Relaxed surfaces of SnPbF8 (I-4)

Miller indices refer to the conventional cell with roughly a = 4.9 Å, c = 10.2 Å. A slab's termination, or an adsorbate's site, needn't be the most stable one. Unless it was free, the lattice is the bulk crystal's, which may come from another functional.

A (101) slab (24 F, 3 Pb and 3 Sn atoms), relaxed in r2SCAN+rVV10 with the first 12 atoms held:
30
Lattice="4.9335 0 0 -2.4668 5.5646 0 0 0 27.4049" pbc="T T F"
F 1.025 2.359 11.35
F 3.901 1.088 11.632
F 3.334 3.373 12.493
F 0.783 4.286 12.936
F 1.033 0.393 13.037
Sn 0 2.284 13.098
F 3.908 0.941 14.218
Pb 2.467 4.52 14.204
F 1.6 2.464 14.331
F -0.783 3.37 14.787
F 1.025 0.172 15.773
F 1.434 4.465 16.055
F 0.393 4.161 6.914
F -1.653 5.365 8.148
F 3.323 0.808 8.471
F 1.105 2.475 8.679
Sn 0.075 4.45 8.744
F -1.045 3.052 9.658
Pb 0.044 1.074 9.796
F 1.631 4.608 10.023
F -0.719 5.517 10.409
F 3.289 1.201 16.896
F 0.782 2.129 17.258
Sn -0.026 0.154 17.509
F -1.435 3.807 17.515
Pb 2.403 2.36 18.589
F 1.429 4.422 18.653
F 1.551 0.319 18.77
F 4.213 1.368 19.157
F 2.053 2.574 20.513

A (100) slab (40 F, 5 Pb and 5 Sn atoms), relaxed in r2SCAN+rVV10:
50
Lattice="4.9335 0 0 0 9.976 0 0 0 26.3522" pbc="T T F"
F 0.616 3.415 6.652
F 3.118 9.101 6.772
F 0.944 0.59 7.373
F 3.321 1.813 7.351
Sn 2.673 0.073 8.336
Pb 0.213 2.441 8.312
F 3.638 8.271 9.12
F 1.144 4.287 9.152
F 4.242 0.758 9.411
F 1.84 1.674 9.438
F 3.407 5.707 9.673
F 0.853 6.692 9.675
F 1.481 9.162 9.71
F 3.968 3.323 9.846
Sn 0.063 4.996 10.71
Pb 2.528 7.468 10.715
F 1.057 3.258 11.506
F 3.503 9.286 11.587
F 1.662 5.691 11.748
F 4.213 6.707 11.753
F 0.872 0.704 12.146
F 3.253 1.733 12.145
F 3.932 4.278 12.284
F 1.454 8.254 12.37
Sn 2.467 0.003 13.176
Pb 0 2.495 13.176
F 3.48 8.254 13.983
F 1.001 4.278 14.068
F 4.062 0.704 14.206
F 1.68 1.733 14.207
F 3.272 5.691 14.604
F 0.72 6.707 14.6
F 3.877 3.258 14.847
F 1.431 9.286 14.765
Sn 4.87 4.996 15.642
Pb 2.406 7.468 15.637
F 0.966 3.323 16.506
F 3.453 9.162 16.642
F 1.526 5.707 16.68
F 4.08 6.692 16.677
F 0.692 0.758 16.941
F 3.094 1.674 16.914
F 3.789 4.287 17.201
F 1.296 8.271 17.233
Sn 2.261 0.073 18.016
Pb 4.721 2.441 18.04
F 3.99 0.59 18.979
F 1.613 1.813 19.001
F 1.816 9.101 19.58
F 4.317 3.415 19.7

A (213) slab (48 F, 6 Pb and 6 Sn atoms), relaxed in r2SCAN+rVV10 with the first 23 atoms held:
60
Lattice="6.0869 0 0 1.9994 10.849 0 0 0 26.7323" pbc="T T F"
F 5.74 8.5 11.049
F 7.731 10.782 11.282
F 1.31 4.306 11.842
F 5.603 2.466 12.164
F 3.412 6.684 12.168
F 3.94 9.909 12.267
Sn 6.087 10.096 12.251
Pb 1.044 0.929 12.71
F 3.275 1.057 12.67
F 7.599 8.635 12.725
F 3.74 4.381 12.888
F 5.731 6.663 13.12
F 5.398 0.187 13.681
F 1.413 2.566 14.007
F 5.603 9.196 14.003
F 1.94 5.79 14.106
Sn 4.088 5.977 14.089
Pb 7.131 7.66 14.549
F 3.275 7.787 14.508
F 5.6 4.516 14.564
F 1.741 0.263 14.726
F 3.732 2.544 14.959
F 5.398 6.918 15.519
F 1.65 6.561 7.038
F 3.606 8.337 7.572
F 4.923 10.684 7.707
Sn 2.066 7.509 8.609
F 7.309 9.34 8.649
F 5.929 7.331 8.665
F 5.741 2.364 8.89
F 3.503 6.032 9.006
Pb 5.087 9.204 8.993
F 1.549 4.228 9.403
F 3.292 8.541 9.985
F 3.881 3.221 10.413
Sn 6.12 3.357 10.443
F 1.565 6.664 10.382
F 5.403 10.814 10.374
F 5.288 5.174 10.681
F 1.484 1.87 10.849
Pb 3.036 5.067 10.855
Sn 2.105 1.836 15.943
F 3.613 5.098 15.85
F 7.378 9.271 15.935
F 6.007 1.677 15.971
F 3.529 0.286 16.389
Pb 5.126 3.55 16.373
F 1.325 3.615 16.418
F 1.774 6.977 16.521
F 3.687 9.095 16.868
F 3.486 2.617 17.396
F 1.542 0.945 17.679
Sn 1.972 8.551 17.823
F 5.443 4.595 18.008
F 5.957 8.331 18.07
Pb 5.027 10.246 18.243
F 7.301 10.357 18.268
F 2.092 7.182 19.112
F 3.374 9.378 19.249
F 3.362 0.434 19.884

A (123) slab (48 F, 6 Pb and 6 Sn atoms), relaxed in r2SCAN+rVV10 with the first 27 atoms held:
60
Lattice="6.0869 0 0 -1.9994 10.849 0 0 0 28.1037" pbc="T T F"
F 0.902 7.219 11.574
F 4.663 3.277 11.701
F 4.865 0.723 12.1
F -1.555 8.892 12.197
F 2.236 2.413 12.743
F 4.66 6.263 12.725
Sn 0.089 2.26 12.853
F 0.764 9.358 13.028
F 0.436 4.245 13.076
Pb 3.132 0.577 13.312
F 0.902 0.488 13.412
F 2.664 7.395 13.54
F 2.866 4.841 13.938
F 4.532 2.162 14.036
F 0.237 6.531 14.582
F 2.661 10.381 14.564
Sn 4.176 6.378 14.691
F 0.764 2.627 14.866
F 4.523 8.364 14.914
Pb 1.133 4.696 15.151
F 4.989 4.607 15.25
F 2.664 0.665 15.378
F 0.867 8.96 15.777
F 2.532 6.281 15.874
F 2.661 3.651 16.402
F -1.763 10.65 16.42
Sn 2.177 10.497 16.53
F 2.064 5.291 7.3
F 0.691 3.408 8.314
F 4.245 4.901 8.831
F 4.84 1.366 8.878
Sn 2.124 4.831 9.125
F -0.041 9.404 9.231
F 2.284 6.847 9.426
F 2.881 3.05 9.646
Pb 5.153 3.157 9.64
F 0.429 4.843 10.246
F -1.277 7.438 10.254
F 2.232 9.128 10.844
F 0.591 2.152 10.902
F 2.848 5.186 11.11
Sn 0.12 8.987 11.057
F 2.356 0.155 11.286
Pb 3.118 7.278 11.454
F -1.192 6.721 16.672
F 4.442 1.633 16.834
Pb -0.892 8.82 16.978
F 2.965 8.723 17.11
F 0.667 4.8 17.223
F 0.874 2.179 17.672
F 0.581 10.391 17.74
Sn 2.12 3.75 18.346
F 4.347 3.876 18.269
F 2.977 10.836 18.535
Pb 5.186 2.081 18.905
F -0.771 8.359 18.884
F 2.498 5.42 19.132
F 2.944 2.146 19.242
F 0.602 3.55 19.675
F 5.279 1.538 20.795

A (101) slab (40 F, 5 Pb and 5 Sn atoms), relaxed in r2SCAN+rVV10 with the first 20 atoms held:
50
Lattice="4.9335 0 0 -2.4668 5.5646 0 0 0 36.2495" pbc="T T F"
F 3.908 0.941 14.218
Pb 2.467 4.52 14.204
F 1.6 2.464 14.331
F -0.783 3.37 14.787
F 1.025 0.172 15.773
F 1.434 4.465 16.055
F 3.334 1.186 16.915
F 0.783 2.099 17.358
Sn 0 0.097 17.52
F -1.434 3.771 17.459
Pb 2.467 2.333 18.626
F 1.441 4.318 18.641
F 1.6 0.277 18.753
F 4.15 1.183 19.209
F -1.441 3.55 20.195
F 1.434 2.278 20.477
F 0.867 4.564 21.337
F -1.683 5.476 21.781
F 3.499 1.584 21.881
Sn 2.467 3.475 21.943
F 0.405 4.165 6.913
F -1.643 5.368 8.144
F 3.334 0.812 8.467
F 1.117 2.48 8.679
Sn 0.086 4.454 8.743
F -1.035 3.056 9.653
Pb 0.054 1.079 9.792
F 1.642 4.612 10.022
F -0.709 5.521 10.406
F 1.026 2.356 11.358
F 3.91 1.099 11.622
F 3.337 3.376 12.487
F 0.783 4.288 12.939
F 1.032 0.392 13.037
Sn -0.001 2.285 13.099
Pb 2.467 0.145 23.049
F 1.442 2.132 23.064
F -0.867 3.655 23.175
F 1.682 4.559 23.634
F 3.494 1.353 24.615
F 1.438 0.102 24.901
F 0.827 2.395 25.743
F 3.256 3.32 26.1
Sn 2.446 1.347 26.354
F 1.037 4.999 26.363
Pb -0.059 3.552 27.434
F 1.435 0.05 27.5
F 4.023 1.511 27.616
F 1.752 2.562 28.002
F -0.409 3.765 29.358
